Relaxed surfaces of Ir2AlSc (Fm-3m)

Miller indices refer to the conventional cell with roughly a = 6.2 Å. A slab's termination, or an adsorbate's site, needn't be the most stable one. Unless it was free, the lattice is the bulk crystal's, which may come from another functional.

A (110) slab (7 Al, 14 Ir and 7 Sc atoms), relaxed in r2SCAN:
28
Lattice="4.3844 0 0 0 6.2004 0 0 0 28.0531" pbc="T T F"
Sc 0 3.1 7.24
Al 0 0 7.431
Ir 2.192 1.433 7.569
Ir 2.192 4.767 7.569
Ir 0 1.588 9.625
Al 2.192 3.1 9.552
Ir 0 4.613 9.625
Sc 2.192 0 9.678
Al 0 0 11.815
Sc 0 3.1 11.818
Ir 2.192 1.56 11.851
Ir 2.192 4.64 11.851
Sc 2.192 0 14.027
Ir 0 1.551 14.027
Al 2.192 3.1 14.027
Ir 0 4.649 14.027
Al 0 0 16.238
Ir 2.192 1.56 16.202
Sc 0 3.1 16.235
Ir 2.192 4.64 16.202
Sc 2.192 0 18.375
Ir 0 1.588 18.428
Ir 0 4.613 18.428
Al 2.192 3.1 18.501
Ir 2.192 1.433 20.484
Ir 2.192 4.767 20.484
Al 0 0 20.622
Sc 0 3.1 20.813

A (100) slab (10 Al, 20 Ir and 10 Sc atoms), relaxed in r2SCAN:
40
Lattice="6.2004 0 0 0 6.2004 0 0 0 30.4011" pbc="T T F"
Ir 4.65 1.55 7.71
Ir 4.65 4.65 7.71
Sc 0.115 0 8.82
Sc 2.985 3.1 8.82
Al 3.191 0 9.081
Al 6.11 3.1 9.081
Ir 1.55 1.55 10.499
Ir 1.55 4.65 10.499
Ir 4.65 1.55 10.559
Ir 4.65 4.65 10.559
Al 0.013 0 12.067
Sc 3.092 0 12.101
Sc 0.008 3.1 12.101
Al 3.087 3.1 12.067
Ir 4.65 1.55 13.646
Ir 4.65 4.65 13.646
Ir 1.55 1.55 13.652
Ir 1.55 4.65 13.652
Al 3.095 0 15.201
Sc 6.199 0 15.201
Al 0.006 3.1 15.201
Sc 3.101 3.1 15.201
Ir 1.55 1.55 16.749
Ir 1.55 4.65 16.749
Ir 4.65 1.55 16.755
Ir 4.65 4.65 16.755
Al 0.013 0 18.334
Sc 3.092 0 18.3
Sc 0.008 3.1 18.3
Al 3.087 3.1 18.334
Ir 4.65 1.55 19.842
Ir 4.65 4.65 19.842
Ir 1.55 1.55 19.902
Ir 1.55 4.65 19.902
Al 3.191 0 21.32
Al 6.11 3.1 21.32
Sc 0.115 0 21.582
Sc 2.985 3.1 21.582
Ir 4.65 1.55 22.691
Ir 4.65 4.65 22.691

A (331) slab (16 Al, 32 Ir and 16 Sc atoms), relaxed in r2SCAN:
64
Lattice="8.7687 0 0 2.1922 9.5555 0 0 0 26.2798" pbc="T T F"
Sc 4.387 2.9 7.509
Ir 2.237 1.364 8.047
Ir 6.522 1.371 8.051
Al 6.577 9.516 8.185
Al 10.955 9.534 8.19
Sc 2.194 6.49 8.619
Sc 6.573 6.474 8.644
Ir 4.389 8.125 8.609
Ir 8.76 8.131 8.636
Ir 4.383 4.962 9.243
Ir 8.77 4.975 9.358
Al 2.175 3.507 9.523
Al 6.593 3.505 9.527
Ir 8.771 2.073 9.864
Ir 4.383 2.017 9.998
Sc 2.181 0.486 10.368
Sc 6.588 0.493 10.372
Ir 2.195 8.471 10.636
Ir 6.575 8.487 10.67
Al 4.389 7.026 10.934
Al 8.764 7.013 10.946
Ir 2.208 5.556 11.298
Ir 6.56 5.553 11.314
Sc 4.386 4.043 11.701
Sc 8.766 4.028 11.708
Ir 2.204 2.53 12.085
Ir 6.565 2.532 12.095
Al 8.769 1.014 12.399
Al 4.385 0.98 12.463
Ir 4.383 9.033 12.822
Ir 8.771 9.036 12.822
Sc 2.192 7.55 13.13
Sc 6.577 7.538 13.149
Ir 4.386 6.055 13.457
Ir 8.766 6.052 13.458
Al 2.191 4.552 13.817
Al 6.577 4.518 13.881
Ir 4.373 3.002 14.195
Ir 8.78 3 14.185
Sc 2.191 1.49 14.579
Sc 6.579 1.504 14.571
Ir 2.208 9.535 14.965
Ir 6.561 9.532 14.981
Al 4.38 8.061 15.345
Al 8.773 8.075 15.334
Ir 2.193 6.6 15.61
Ir 6.574 6.617 15.644
Sc 4.395 5.046 15.912
Sc 8.757 5.039 15.908
Ir 2.194 3.515 16.282
Ir 6.575 3.459 16.416
Al 4.401 2.026 16.757
Al 8.752 2.027 16.752
Ir 6.576 0.557 16.922
Ir 2.194 0.57 17.037
Ir 8.778 6.957 17.644
Sc 2.196 8.613 17.636
Ir 4.38 6.962 17.671
Sc 6.574 8.598 17.66
Al 2.191 5.571 18.095
Al 6.582 5.554 18.09
Ir 4.339 4.168 18.232
Ir 8.824 4.161 18.229
Sc 2.189 2.632 18.771

A (210) slab (16 Al, 32 Ir and 16 Sc atoms), relaxed in r2SCAN:
64
Lattice="6.2004 0 0 0 13.8646 0 0 0 25.9917" pbc="T T F"
Sc 3.1 4.049 7.423
Al 0 3.983 7.646
Ir 1.488 2.12 8.276
Ir 4.712 2.12 8.276
Ir 1.606 9.114 8.392
Ir 4.594 9.114 8.392
Sc 0 7.096 8.593
Sc 3.1 13.777 8.587
Al 0 0.033 8.764
Al 3.1 7.072 8.894
Ir 1.565 4.985 9.43
Ir 4.636 4.985 9.43
Ir 1.434 11.866 9.519
Ir 4.766 11.866 9.519
Al 3.1 2.802 10.186
Sc 0 2.82 10.279
Al 0 9.747 10.263
Sc 3.1 9.828 10.281
Ir 1.586 0.695 10.857
Ir 4.614 0.695 10.857
Ir 1.52 7.652 10.915
Ir 4.681 7.652 10.915
Al 3.1 12.481 11.505
Al 0 5.578 11.563
Sc 3.1 5.576 11.577
Sc 0 12.5 11.574
Ir 1.562 3.488 12.323
Ir 4.639 3.488 12.323
Ir 1.531 10.401 12.361
Ir 4.67 10.401 12.361
Al 0 1.37 12.983
Sc 3.1 1.382 12.96
Sc 0 8.323 13.031
Al 3.1 8.335 13.008
Ir 1.569 13.169 13.631
Ir 4.631 13.169 13.631
Ir 1.538 6.218 13.668
Ir 4.662 6.218 13.668
Sc 0 4.129 14.414
Al 3.1 4.127 14.429
Sc 3.1 11.07 14.417
Al 0 11.089 14.487
Ir 1.58 2.053 15.077
Ir 4.62 2.053 15.077
Ir 1.514 9.01 15.134
Ir 4.686 9.01 15.134
Sc 3.1 6.886 15.712
Sc 0 13.742 15.711
Al 3.1 13.823 15.729
Al 0 6.903 15.806
Ir 1.666 11.704 16.472
Ir 4.534 11.704 16.472
Ir 1.535 4.721 16.562
Ir 4.665 4.721 16.562
Al 0 2.633 17.098
Al 3.1 9.672 17.227
Sc 3.1 2.609 17.399
Sc 0 9.793 17.405
Ir 1.494 0.591 17.6
Ir 4.706 0.591 17.6
Ir 1.612 7.585 17.715
Ir 4.589 7.585 17.715
Al 3.1 5.722 18.346
Sc 0 5.657 18.568
